Relaxed structures from a DFT study of the Σ5 (001) twist grain boundary in CsCl-type RuAl

They can include metastable forms and reference structures, such as a clean host or a free molecule. Learned potentials proposed many of the starting structures, and made any amorphous part.

One form of the boundary (100 Al and 100 Ru atoms), relaxed in r2SCAN:
200
Lattice="9.4332 0 0.0009 0 9.4332 0.0011 -2.8194 -0.7811 30.4293" pbc="T T T"
Al 0 0 0
Al 6.593 0.94 0.002
Al 3.77 1.861 0.001
Al 0.94 2.821 0.001
Al 7.548 3.768 0.002
Al 4.717 4.717 0
Al 1.888 5.669 -0.002
Al 8.497 6.616 -0.001
Al 5.666 7.576 -0.001
Ru 4.711 0.005 1.531
Ru 1.889 0.927 1.512
Ru 8.492 1.875 1.493
Ru 5.646 2.823 1.492
Ru 2.835 3.767 1.481
Ru 0.003 4.715 1.483
Ru 6.597 5.665 1.477
Ru 3.779 6.612 1.486
Ru 0.948 7.558 1.489
Ru 7.546 8.502 1.493
Al 7.547 3.758 2.936
Al 1.896 5.673 2.95
Al -0.002 -0.002 2.997
Al 6.606 0.962 2.994
Al 3.756 1.889 2.991
Al 0.975 2.814 2.967
Al 4.698 4.722 2.974
Al 8.482 6.613 2.962
Al 5.66 7.543 2.965
Al 2.833 8.476 3.001
Ru 6.614 5.607 4.416
Ru 1.927 0.9 4.549
Ru 8.542 1.946 4.474
Ru 5.633 2.836 4.469
Ru 2.801 3.827 4.464
Ru 0.012 4.697 4.457
Ru 3.801 6.619 4.491
Ru 0.931 7.506 4.47
Ru 7.488 8.513 4.475
Ru 4.726 -0.01 4.594
Al -0.065 -0.06 5.814
Al 8.474 6.641 5.82
Al 3.727 2.112 5.864
Al 0.981 2.727 5.939
Al 7.418 3.821 5.853
Al 1.986 5.671 5.873
Al 5.757 7.242 5.928
Al 6.878 1.173 6.017
Al 4.695 4.716 6.132
Al 2.589 8.394 6.082
Ru 4.918 -0.046 6.917
Ru 3.83 6.802 7.538
Ru 7.348 8.486 7.458
Ru 5.501 2.642 7.576
Ru 2.365 3.912 7.622
Ru 7.087 5.601 7.599
Ru 0.788 6.873 7.646
Ru 8.545 2.709 7.681
Ru 2.629 1.034 7.76
Ru 0.22 0.125 8.286
Al 7.322 1.117 9.145
Al -0.022 4.8 9.08
Al 2.168 8.341 9.204
Al 1.037 2.269 9.297
Al 6.712 3.839 9.346
Al 5.705 6.796 9.275
Al 4.661 0.146 9.396
Al 3.756 2.871 9.4
Al 2.704 5.695 9.365
Al 8.448 7.412 9.356
Ru 0.017 0.094 10.622
Ru 2.778 1 10.744
Ru 5.652 2.008 10.745
Ru -0.909 2.898 10.731
Ru 4.733 4.819 10.749
Ru 0.919 6.675 10.749
Ru 3.832 7.572 10.741
Ru 6.648 8.617 10.671
Ru 1.896 3.909 10.801
Ru 7.525 5.69 10.751
Al 4.722 0.084 12.22
Al 7.558 1.039 12.216
Al -0.015 4.792 12.247
Al 5.7 6.701 12.246
Al -0.954 7.63 12.226
Al 1.892 8.55 12.223
Al 0.95 1.97 12.255
Al 3.767 2.906 12.251
Al 6.617 3.842 12.263
Al 2.836 5.76 12.278
Ru 0.001 0.076 13.685
Ru 2.84 1.015 13.726
Ru 5.668 1.959 13.722
Ru -0.932 2.904 13.732
Ru 1.886 3.85 13.748
Ru 4.725 4.803 13.717
Ru 7.558 5.748 13.732
Ru 0.935 6.688 13.725
Ru 3.783 7.644 13.72
Ru 6.612 8.587 13.707
Al 4.737 0.08 15.223
Al 7.561 1.01 15.214
Al 0.95 1.948 15.222
Al 3.783 2.908 15.215
Al 6.609 3.856 15.205
Al 0.008 4.8 15.225
Al 2.834 5.748 15.215
Al 5.666 6.708 15.207
Al -0.944 7.645 15.216
Al 1.88 8.575 15.207
Ru 0.005 0.069 16.723
Ru 2.834 1.011 16.709
Ru 5.682 1.968 16.704
Ru -0.941 2.907 16.698
Ru 1.892 3.852 16.713
Ru 4.731 4.805 16.681
Ru 7.549 5.752 16.697
Ru 0.949 6.697 16.708
Ru 3.776 7.641 16.704
Ru 6.615 8.579 16.745
Al 4.725 0.106 18.206
Al 7.57 1.025 18.204
Al 0.917 1.954 18.184
Al 3.781 2.896 18.152
Al 6.631 3.863 18.183
Al 0 4.813 18.167
Al 2.85 5.75 18.179
Al 5.666 6.685 18.175
Al -0.942 7.616 18.214
Al 1.894 8.572 18.21
Ru 4.721 4.746 19.629
Ru 2.785 1.084 19.689
Ru 5.698 1.98 19.681
Ru -0.908 2.966 19.679
Ru 1.883 3.837 19.681
Ru 7.526 5.758 19.698
Ru 0.965 6.648 19.684
Ru 3.839 7.655 19.686
Ru -0.031 0.038 19.759
Ru 6.599 8.562 19.808
Al 2.86 5.785 21.03
Al 1.956 8.51 21.034
Al -1.831 1.244 21.073
Al 3.913 2.961 21.064
Al -0.095 4.816 21.084
Al 5.58 6.386 21.133
Al 4.449 0.314 21.225
Al 0.912 1.86 21.155
Al -0.705 7.538 21.284
Al 6.638 3.856 21.35
Ru 6.396 8.531 22.144
Ru -1.928 5.947 22.749
Ru 3.988 7.622 22.669
Ru 5.829 1.783 22.784
Ru -0.47 3.055 22.83
Ru 4.251 4.743 22.808
Ru 2.787 1.854 22.892
Ru 1.116 6.013 22.854
Ru -0.731 0.169 22.971
Ru 1.699 8.702 23.513
Al 4.028 0.262 24.348
Al 1.922 3.94 24.298
Al -0.261 7.483 24.413
Al 0.86 1.414 24.502
Al 5.636 5.928 24.491
Al -1.857 2.015 24.61
Al 4.631 2.984 24.557
Al -0.801 4.835 24.577
Al 2.89 6.544 24.565
Al 6.682 8.715 24.615
Ru 1.891 8.666 25.836
Ru 2.816 2.036 25.939
Ru 4.689 7.756 25.881
Ru -0.871 0.143 25.955
Ru 5.686 1.149 25.959
Ru 0.003 3.049 26.014
Ru 6.605 3.959 25.973
Ru 3.816 4.829 25.966
Ru 0.984 5.82 25.961
Ru -1.925 6.709 25.956
Al 3.783 0.18 27.428
Al 2.861 6.767 27.439
Al 0.011 7.693 27.436
Al 6.619 8.657 27.433
Al 0.957 1.113 27.465
Al -1.865 2.043 27.467
Al 4.721 2.983 27.48
Al 1.919 3.934 27.456
Al -0.93 4.898 27.494
Al 5.641 5.841 27.463
Ru -0.93 0.153 28.937
Ru 5.668 1.098 28.94
Ru 2.838 2.044 28.944
Ru 6.613 3.94 28.946
Ru 3.782 4.889 28.949
Ru 0.971 5.833 28.937
Ru -1.875 6.781 28.937
Ru 4.728 7.729 28.918
Ru 1.906 8.651 28.899
Ru 0.02 2.99 28.952
Al 0.024 7.716 30.427

One form of the boundary (108 Al and 108 Ru atoms), relaxed in r2SCAN:
216
Lattice="4.7166 4.7166 0.0012 -9.4332 9.4332 -0.0005 -0.0159 -3.7849 32.814" pbc="T T T"
Al -2.82 5.664 0.002
Al -5.672 6.61 0.006
Al -1.892 8.489 -0.002
Al -4.725 9.437 0.01
Al -7.541 10.367 0.007
Al -3.77 12.267 0.004
Ru 0.012 -0.016 1.497
Ru 0.957 2.813 1.474
Ru -1.883 3.776 1.481
Ru -4.728 4.73 1.477
Ru 1.894 5.655 1.468
Ru -0.947 6.608 1.472
Ru -3.789 7.56 1.499
Ru -6.604 8.488 1.53
Ru -2.836 10.38 1.494
Ru -5.658 11.322 1.495
Al 0.009 4.699 2.937
Al 0.942 7.566 2.939
Al -0.906 1.879 2.952
Al 2.841 3.754 2.966
Al -2.868 5.668 2.955
Al -5.673 6.611 3.008
Al -1.899 8.509 2.962
Al -4.729 9.484 3.012
Al -7.536 10.366 3.005
Al -3.765 12.214 3.017
Ru -1.886 3.777 4.442
Ru 1.92 5.667 4.395
Ru -0.971 6.598 4.395
Ru 0.016 -0.079 4.479
Ru 0.971 2.823 4.467
Ru -4.747 4.723 4.475
Ru -3.792 7.633 4.479
Ru -6.605 8.487 4.542
Ru -2.802 10.355 4.565
Ru -5.688 11.333 4.559
Al -0.924 1.789 5.774
Al 0.113 4.757 5.764
Al -2.849 5.769 5.765
Al 0.838 7.501 5.768
Al -5.598 6.601 6.033
Al -7.612 10.379 6.026
Al 2.721 3.851 6.102
Al -1.772 8.407 6.114
Al -4.767 9.452 6.061
Al -3.735 12.242 6.054
Ru 0.021 -0.036 7.437
Ru -3.793 7.579 7.436
Ru 0.386 2.952 7.457
Ru -4.122 4.594 7.459
Ru -1.052 5.996 7.468
Ru 1.981 6.235 7.466
Ru -2.728 10.403 7.461
Ru -5.775 11.294 7.464
Ru -6.604 8.483 8.234
Al -1.887 3.767 8.815
Al 1.735 1.604 8.932
Al -5.512 5.924 8.924
Al -4.233 9.446 8.959
Al -4.264 12.244 8.958
Al 0.876 4.767 9.09
Al 0.046 7.492 9.078
Al -0.98 1.151 9.188
Al -2.801 6.386 9.191
Ru 2.909 3.684 10.294
Ru -1.978 8.57 10.297
Ru -7.423 6.563 10.417
Ru -4.755 7.597 10.447
Ru -5.789 10.406 10.422
Ru 0.97 -0.061 10.452
Ru -2.842 1.911 10.508
Ru 0.029 2.88 10.492
Ru -3.813 4.654 10.493
Ru -0.944 5.632 10.516
Al -0.953 0.921 11.94
Al -2.834 6.617 11.943
Al -3.803 9.451 11.916
Al -4.698 12.236 11.914
Al 1.858 1.901 11.956
Al -1.891 3.768 11.977
Al 1.001 4.706 11.958
Al -5.642 5.637 11.955
Al -0.068 7.548 11.96
Al -6.609 8.485 11.959
Ru 0.931 -0.005 13.412
Ru -2.84 1.884 13.444
Ru -0.008 2.823 13.443
Ru 2.843 3.76 13.407
Ru -3.776 4.715 13.443
Ru -0.943 5.649 13.448
Ru -7.554 6.593 13.405
Ru -4.718 7.547 13.413
Ru -1.908 8.494 13.41
Ru -5.668 10.38 13.407
Al -0.955 0.933 14.919
Al 1.886 1.88 14.915
Al -1.894 3.763 14.934
Al 0.954 4.702 14.918
Al -5.675 5.664 14.909
Al -2.831 6.607 14.914
Al -0.012 7.546 14.917
Al -6.613 8.486 14.906
Al -3.783 9.434 14.91
Al -4.717 12.258 14.913
Ru 0.938 -0.002 16.409
Ru -2.837 1.877 16.422
Ru -0.002 2.821 16.416
Ru 2.829 3.763 16.406
Ru -3.785 4.718 16.405
Ru -0.942 5.65 16.409
Ru -7.557 6.605 16.408
Ru -4.725 7.547 16.398
Ru -1.891 8.491 16.392
Ru -5.665 10.37 16.405
Al -0.011 -1.89 17.901
Al -0.945 0.934 17.904
Al 1.885 1.882 17.909
Al -4.716 2.822 17.897
Al -1.897 3.761 17.901
Al 0.947 4.704 17.906
Al -5.682 5.666 17.896
Al -2.833 6.606 17.881
Al -6.613 8.488 17.899
Al -3.773 9.435 17.895
Ru 0.94 -0.012 19.408
Ru -2.82 1.874 19.405
Ru -0.01 2.821 19.401
Ru 2.826 3.775 19.409
Ru -3.784 4.719 19.367
Ru -0.952 5.653 19.371
Ru -7.57 6.608 19.407
Ru -4.719 7.545 19.371
Ru -1.887 8.484 19.371
Ru -5.659 10.373 19.402
Al -2.836 6.6 20.837
Al -0.03 -1.867 20.9
Al -0.925 0.917 20.898
Al 1.881 1.883 20.855
Al -4.659 2.82 20.854
Al -1.894 3.751 20.872
Al 0.914 4.731 20.859
Al -5.728 5.662 20.856
Al -6.585 8.467 20.858
Al -3.774 9.447 20.875
Ru -3.784 4.736 22.298
Ru -0.915 5.714 22.322
Ru -4.757 7.488 22.322
Ru -1.885 8.457 22.306
Ru 1.062 -0.038 22.392
Ru 0.027 2.771 22.367
Ru 2.696 3.805 22.398
Ru -5.697 10.429 22.363
Ru -2.75 1.798 22.517
Ru -7.636 6.684 22.521
Al -1.926 3.982 23.623
Al -3.747 9.217 23.626
Al -4.773 2.876 23.736
Al -5.604 5.601 23.724
Al -0.464 -1.876 23.856
Al -0.495 0.922 23.855
Al 0.784 4.444 23.891
Al -6.463 8.764 23.883
Al -2.84 6.601 23.999
Ru 1.877 1.885 24.58
Ru -6.708 4.133 25.348
Ru -3.676 4.372 25.347
Ru 1.047 -0.926 25.35
Ru -2 -0.035 25.353
Ru -0.935 2.789 25.378
Ru -0.606 5.774 25.355
Ru -5.114 7.416 25.357
Ru -4.749 10.404 25.378
Al -2.955 1.961 26.7
Al -7.449 6.517 26.713
Al -0.992 -1.874 26.76
Al 2.884 -0.011 26.789
Al 0.04 0.916 26.753
Al 0.87 3.767 26.782
Al -5.566 2.867 27.047
Al -1.879 4.599 27.049
Al -3.804 8.579 27.04
Al -4.841 5.611 27.05
Ru -1.925 0.013 28.25
Ru 0.96 -0.964 28.255
Ru 1.877 1.881 28.272
Ru -0.936 2.735 28.335
Ru 0.019 5.645 28.339
Ru -5.698 7.545 28.347
Ru -4.744 10.447 28.335
Ru -3.757 3.77 28.419
Ru -6.647 4.701 28.42
Ru -2.842 6.591 28.372
Al -0.963 -1.846 29.798
Al 2.808 0.002 29.809
Al 0.002 0.884 29.802
Al 0.945 3.757 29.807
Al -7.568 6.614 29.849
Al -2.829 1.859 29.852
Al -5.669 2.802 29.876
Al -1.86 4.7 29.859
Al -4.737 5.669 29.877
Al -3.821 8.489 29.862
Ru 0.931 -0.954 31.319
Ru -1.891 -0.012 31.32
Ru 1.877 1.88 31.284
Ru -0.938 2.808 31.315
Ru -3.78 3.76 31.342
Ru -6.621 4.713 31.347
Ru 0.001 5.638 31.337
Ru -2.845 6.592 31.333
Ru -5.685 7.555 31.341
Ru -4.74 10.384 31.317
Al -0.958 -1.899 32.81
Al 2.813 0.001 32.807
Al -0.003 0.931 32.805
Al 0.944 3.758 32.809

One form of the boundary (108 Al and 108 Ru atoms), relaxed in r2SCAN:
216
Lattice="9.4332 0 -0.0008 0 9.4332 -0.0004 -0.9416 4.7162 32.8769" pbc="T T T"
Ru 3.302 0.473 0.01
Ru 0.472 1.419 0
Ru 4.251 3.299 0
Ru 8.015 5.192 0.005
Ru 5.179 6.133 0
Ru 2.355 7.072 0.004
Ru 8.959 8.013 0
Al 8.016 0.471 1.487
Al 5.185 1.415 1.492
Al 2.369 2.363 1.496
Al 8.962 3.315 1.493
Al 6.131 4.256 1.494
Al 3.3 5.184 1.489
Al 0.474 6.117 1.497
Al 7.069 7.068 1.492
Al 4.237 8.018 1.496
Al 1.422 8.96 1.493
Ru 3.302 0.472 2.994
Ru 0.476 1.422 2.963
Ru 7.071 2.364 2.966
Ru 4.245 3.309 2.995
Ru 1.423 4.245 2.997
Ru 8.017 5.19 2.997
Ru 5.179 6.131 2.996
Ru 2.359 7.067 2.993
Ru 8.965 8.012 2.965
Ru 6.126 8.955 2.967
Al 5.154 1.43 4.448
Al 8.976 3.338 4.449
Al 1.449 8.946 4.447
Al 8.018 9.905 4.427
Al 2.362 2.365 4.482
Al 6.125 4.249 4.481
Al 3.301 5.188 4.469
Al 0.478 6.127 4.484
Al 7.059 7.039 4.45
Al 4.24 8.012 4.482
Ru 0.48 1.407 5.879
Ru 7.082 2.368 5.882
Ru 8.953 8.01 5.881
Ru 6.123 8.97 5.882
Ru 4.153 3.32 6.025
Ru 1.434 4.337 6.03
Ru 8.017 5.187 6.04
Ru 5.168 6.04 6.026
Ru 2.449 7.056 6.026
Ru 3.301 9.905 6.032
Al 5.37 1.382 7.241
Al 8.93 3.116 7.242
Al 7.107 7.259 7.242
Al 1.232 8.996 7.241
Al 2.249 2.584 7.453
Al 5.899 4.134 7.455
Al 0.7 6.244 7.455
Al 4.355 7.791 7.453
Al 8.017 9.906 7.535
Ru 3.297 5.19 8.191
Ru 0.808 1.317 8.954
Ru 4.177 2.415 8.984
Ru 7.174 2.702 8.955
Ru 0.524 4.315 8.984
Ru 6.077 6.062 8.983
Ru 8.861 7.679 8.956
Ru 2.424 7.962 8.984
Ru 5.795 9.059 8.954
Al 2.297 3.313 10.395
Al 5.178 4.185 10.399
Al 8.015 5.188 10.369
Al 1.427 6.192 10.398
Al 4.304 7.061 10.394
Al 3.3 9.905 10.364
Al 8.968 2.478 10.669
Al 7.066 7.896 10.669
Al 0.594 8.954 10.669
Al 6.011 10.855 10.667
Ru 3.301 5.188 11.895
Ru 4.156 2.376 11.954
Ru 7.049 3.322 11.978
Ru 0.489 4.334 11.954
Ru 6.112 6.044 11.956
Ru 8.987 7.051 11.977
Ru 2.448 8.001 11.956
Ru 5.163 8.934 11.974
Ru 8.019 9.903 11.986
Ru 1.438 10.875 11.977
Al 8.969 2.385 13.46
Al 2.338 3.34 13.471
Al 5.151 4.224 13.471
Al 8.017 5.186 13.477
Al 1.45 6.151 13.472
Al 4.265 7.038 13.473
Al 7.068 7.99 13.459
Al 0.499 8.955 13.459
Al 3.302 9.903 13.478
Al 6.102 10.853 13.459
Ru 8.02 9.904 14.923
Ru 4.235 2.357 14.957
Ru 7.068 3.299 14.952
Ru 0.467 4.251 14.964
Ru 3.3 5.19 14.95
Ru 6.135 6.12 14.957
Ru 8.967 7.073 14.953
Ru 2.362 8.019 14.957
Ru 5.189 8.953 14.95
Ru 1.417 10.857 14.952
Al 8.961 2.357 16.438
Al 2.353 3.312 16.448
Al 5.183 4.244 16.439
Al 8.021 5.18 16.448
Al 1.413 6.126 16.447
Al 4.244 7.074 16.439
Al 7.076 8.022 16.43
Al 0.467 8.968 16.429
Al 3.306 9.904 16.438
Al 6.135 10.836 16.429
Ru 7.072 3.291 17.925
Ru 3.3 5.195 17.927
Ru 6.126 6.129 17.92
Ru -0.478 7.075 17.924
Ru 2.354 8.028 17.92
Ru 5.189 8.958 17.927
Ru 8.021 9.897 17.913
Ru 1.42 10.849 17.925
Ru 4.254 11.791 17.92
Ru 0.469 4.244 17.954
Al 2.387 3.295 19.418
Al 5.187 4.245 19.399
Al 7.989 5.193 19.418
Al 1.421 6.158 19.418
Al 4.224 7.11 19.404
Al 7.039 7.997 19.405
Al 0.472 8.962 19.4
Al 3.337 9.924 19.406
Al 6.151 10.808 19.406
Al -0.48 11.763 19.417
Ru 7.05 3.273 20.9
Ru 0.47 4.244 20.891
Ru 3.326 5.214 20.903
Ru 6.04 6.147 20.921
Ru -0.499 7.097 20.9
Ru 2.377 8.104 20.921
Ru 7.999 9.814 20.923
Ru 1.439 10.826 20.899
Ru 4.333 11.772 20.923
Ru 5.187 8.96 20.982
Al 2.477 3.293 22.21
Al 7.895 5.194 22.208
Al 1.422 6.252 22.208
Al -0.48 11.669 22.208
Al 5.189 4.243 22.513
Al 4.184 7.087 22.483
Al 7.062 7.956 22.479
Al 0.473 8.96 22.508
Al 3.31 9.963 22.478
Al 6.191 10.835 22.482
Ru 2.694 5.089 23.923
Ru 6.064 6.186 23.893
Ru -0.373 6.469 23.921
Ru 2.411 8.086 23.894
Ru 7.965 9.833 23.893
Ru 1.315 11.446 23.922
Ru 4.311 11.733 23.893
Ru 7.681 12.831 23.923
Ru 5.192 8.958 24.686
Al 0.472 4.242 25.342
Al 4.134 6.357 25.424
Al 7.789 7.904 25.422
Al 2.59 10.014 25.422
Al 6.24 11.564 25.424
Al 7.257 5.152 25.636
Al 1.382 6.889 25.635
Al -0.441 11.032 25.635
Al 3.119 12.766 25.636
Ru 5.188 4.243 26.845
Ru 0.471 8.961 26.837
Ru 7.055 9.811 26.847
Ru 6.039 7.092 26.851
Ru 3.32 8.108 26.851
Ru 4.336 10.828 26.852
Ru 2.365 5.178 26.995
Ru -0.464 6.138 26.996
Ru 1.406 11.78 26.995
Ru 8.009 12.741 26.998
Al 7.039 5.202 28.43
Al 4.249 6.136 28.395
Al 1.43 7.109 28.427
Al 8.011 8.021 28.393
Al 5.188 8.96 28.408
Al 2.364 9.899 28.396
Al -0.487 10.81 28.428
Al 6.126 11.783 28.395
Al 3.335 12.718 28.429
Al 0.471 4.243 28.45
Ru 2.363 5.193 29.91
Ru -0.477 6.136 29.912
Ru 6.129 7.081 29.884
Ru 3.309 8.017 29.881
Ru 0.471 8.958 29.88
Ru 7.065 9.903 29.88
Ru 4.243 10.839 29.882
Ru 1.418 11.784 29.911
Ru 8.013 12.726 29.914
Ru 5.186 13.675 29.883
Al 7.067 5.188 31.384
Al 4.252 6.13 31.381
Al 1.42 7.08 31.385
Al 8.014 8.03 31.38
Al 5.188 8.964 31.388
Al 2.358 9.892 31.383
Al -0.474 10.833 31.384
Al 6.119 11.785 31.381
Al 3.303 12.733 31.385
Al 0.473 13.677 31.39
Ru 6.134 7.076 32.873
Ru 0.474 8.956 32.872
Ru 5.186 13.675 32.867

One form of the boundary (50 Al and 50 Ru atoms), relaxed in r2SCAN:
100
Lattice="4.7166 -4.7166 -0.0055 4.7166 4.7166 -0.0021 1.7573 0.2154 30.3302" pbc="T T T"
Al 5.167 -3.288 0.001
Al 2.358 -2.358 0
Al 6.114 -0.466 0.005
Al 3.295 0.477 -0.004
Al 4.242 3.299 0
Ru 7.071 -2.358 1.492
Ru 4.24 -1.406 1.483
Ru 1.417 -0.48 1.48
Ru 8.024 0.475 1.496
Ru 5.188 1.41 1.497
Al 5.199 -3.296 2.961
Al 6.148 -0.469 2.966
Al 3.288 0.496 2.974
Al 7.077 2.335 2.971
Al 4.228 3.289 2.95
Ru 4.283 -1.423 4.417
Ru 1.37 -0.456 4.427
Ru 7.998 0.393 4.514
Ru 5.172 1.43 4.503
Ru 7.123 -2.301 4.574
Al 5.173 -3.268 5.827
Al 3.189 0.296 5.798
Al 7.194 2.417 5.76
Al 5.931 -0.339 5.978
Al 4.44 3.25 5.999
Ru 4.399 -1.644 7.575
Ru 1.133 -0.07 7.618
Ru 7.511 -0.861 7.709
Ru 3.883 1.31 7.803
Ru 6.233 1.82 7.831
Al 6.437 -2.706 9.105
Al 8.468 1.045 9.078
Al 2.769 -0.841 9.292
Al 5.564 -0.056 9.292
Al 4.662 3.108 9.358
Ru 4.619 -1.831 10.693
Ru 7.463 -0.821 10.71
Ru 0.891 0.175 10.706
Ru 3.688 1.086 10.658
Ru 6.539 1.959 10.669
Al 6.542 -2.697 12.206
Al 2.754 -0.832 12.176
Al 5.562 0.109 12.184
Al 8.404 1.042 12.209
Al 4.656 2.946 12.185
Ru 4.636 -1.772 13.675
Ru 7.468 -0.83 13.68
Ru 0.871 0.112 13.673
Ru 3.697 1.057 13.667
Ru 6.527 1.998 13.667
Al 6.524 -2.718 15.168
Al 2.749 -0.831 15.163
Al 5.583 0.113 15.166
Al 8.416 1.057 15.169
Al 4.642 2.945 15.163
Ru 4.639 -1.772 16.665
Ru 7.469 -0.831 16.664
Ru 10.295 0.114 16.659
Ru 3.698 1.056 16.652
Ru 6.53 1.998 16.656
Al 6.51 -2.719 18.147
Al 2.762 -0.816 18.122
Al 5.604 0.117 18.148
Al 4.624 2.924 18.125
Al 8.411 1.058 18.155
Ru 10.274 0.051 19.625
Ru 3.702 1.047 19.622
Ru 6.547 2.057 19.639
Ru 4.627 -1.733 19.663
Ru 7.478 -0.86 19.674
Al 6.504 -2.882 20.973
Al 5.602 0.283 21.039
Al 8.397 1.067 21.04
Al 4.728 2.932 21.227
Al 2.698 -0.818 21.253
Ru 4.933 -1.593 22.5
Ru 7.283 -1.083 22.529
Ru 3.655 1.087 22.623
Ru 10.033 0.297 22.714
Ru 6.766 1.871 22.757
Al 6.726 -3.024 24.333
Al 5.235 0.566 24.354
Al 7.977 -0.07 24.534
Al 5.992 3.495 24.505
Al 3.972 -2.191 24.571
Ru 5.994 -1.204 25.829
Ru 3.168 -0.166 25.818
Ru 4.043 2.527 25.758
Ru 9.796 0.682 25.905
Ru 6.883 1.65 25.915
Al 6.938 -3.063 27.381
Al 4.089 -2.109 27.36
Al 7.878 -0.27 27.358
Al 5.018 0.695 27.365
Al 5.967 3.522 27.37
Ru 5.978 -1.184 28.835
Ru 3.142 -0.248 28.836
Ru 6.926 1.632 28.849
Ru 4.095 2.585 28.839
Ru 9.749 0.707 28.851

One form of the boundary (55 Al and 55 Ru atoms), relaxed in r2SCAN:
110
Lattice="4.7166 -4.7166 -0.0025 4.7166 4.7166 0.0039 -2.5753 1.1261 33.3057" pbc="T T T"
Ru 2.358 -2.358 0
Ru 3.309 0.493 0.003
Ru 4.249 3.328 0.009
Al 4.24 -1.42 1.49
Al 1.417 -0.474 1.495
Al 8.017 0.475 1.495
Al 5.188 1.419 1.497
Al 2.362 2.359 1.49
Ru 5.196 -3.298 2.976
Ru 2.36 -2.361 2.986
Ru 6.123 -0.477 2.973
Ru 3.298 0.471 2.985
Ru 4.245 3.309 2.989
Al 5.176 1.431 4.44
Al 4.22 -1.415 4.464
Al 1.421 -0.486 4.462
Al 8.022 0.462 4.455
Al 2.384 2.369 4.466
Ru 5.18 -3.337 5.907
Ru 6.147 -0.429 5.916
Ru 2.279 -2.339 6.002
Ru 3.32 0.491 5.998
Ru 4.299 3.246 6.069
Al 4.294 -1.535 7.253
Al 8.06 0.483 7.312
Al 2.168 2.474 7.295
Al 1.546 -0.27 7.462
Al 5.152 1.221 7.487
Ru 4.966 -3.445 9.059
Ru 6.553 -0.156 9.115
Ru 5.737 2.884 9.202
Ru 3.723 -0.538 9.313
Ru 3.233 1.826 9.285
Al 2.946 -2.777 10.559
Al 3.911 3.975 10.609
Al 5.776 -1.8 10.772
Al 1.85 0.124 10.771
Al 5.007 1.014 10.854
Ru 2.987 1.997 12.143
Ru 3.86 -0.858 12.157
Ru 6.793 0.079 12.197
Ru 0.075 1.071 12.18
Ru 5.802 2.938 12.193
Al 2.946 -2.723 13.699
Al 5.789 -1.785 13.664
Al 2.008 0.124 13.669
Al 4.849 1.033 13.672
Al 3.925 3.861 13.691
Ru 3.9 -0.838 15.157
Ru 6.73 0.095 15.159
Ru 0.132 1.052 15.16
Ru 2.962 1.988 15.153
Ru 5.792 2.934 15.166
Al 2.962 -2.734 16.654
Al 5.79 -1.784 16.65
Al 2.015 0.104 16.654
Al 4.848 1.045 16.651
Al 3.901 3.883 16.651
Ru 1.071 -1.785 18.139
Ru 6.731 0.096 18.145
Ru 0.133 1.054 18.146
Ru 2.963 1.987 18.148
Ru 3.901 -0.839 18.153
Al 2.937 -2.712 19.614
Al 2.014 0.115 19.634
Al 4.855 1.024 19.636
Al 1.074 2.934 19.641
Al 3.917 3.871 19.606
Ru 1.06 -1.789 21.112
Ru 6.788 0.078 21.125
Ru 0.07 1.07 21.108
Ru 3.003 2.006 21.148
Ru 3.876 -0.849 21.163
Al 1.856 0.134 22.452
Al 5.012 1.024 22.534
Al 1.087 2.949 22.533
Al 2.952 -2.826 22.696
Al 3.917 3.926 22.746
Ru 3.63 -0.677 24.021
Ru 3.14 1.687 23.992
Ru 1.126 -1.735 24.104
Ru 6.613 -0.123 24.244
Ru 0.31 1.305 24.19
Al 1.711 -0.073 25.818
Al 5.317 1.418 25.844
Al 4.694 -1.325 26.011
Al -1.197 0.666 25.993
Al 2.569 2.684 26.052
Ru 2.564 -2.097 27.236
Ru 3.543 0.657 27.307
Ru 4.584 3.488 27.303
Ru 0.716 1.577 27.389
Ru 1.683 4.486 27.398
Al 4.479 -1.22 28.84
Al 5.442 1.634 28.843
Al 2.643 2.564 28.842
Al 1.687 -0.282 28.865
Al -1.159 0.686 28.85
Ru 2.618 -2.161 30.316
Ru 3.565 0.677 30.321
Ru 0.74 1.626 30.332
Ru 4.502 3.51 30.32
Ru 1.667 4.446 30.33
Al 4.501 -1.211 31.815
Al 1.675 -0.27 31.809
Al -1.154 0.674 31.811
Al 5.446 1.623 31.811
Al 2.623 2.568 31.815
Ru 2.613 -2.179 33.296
Ru 3.554 0.655 33.302
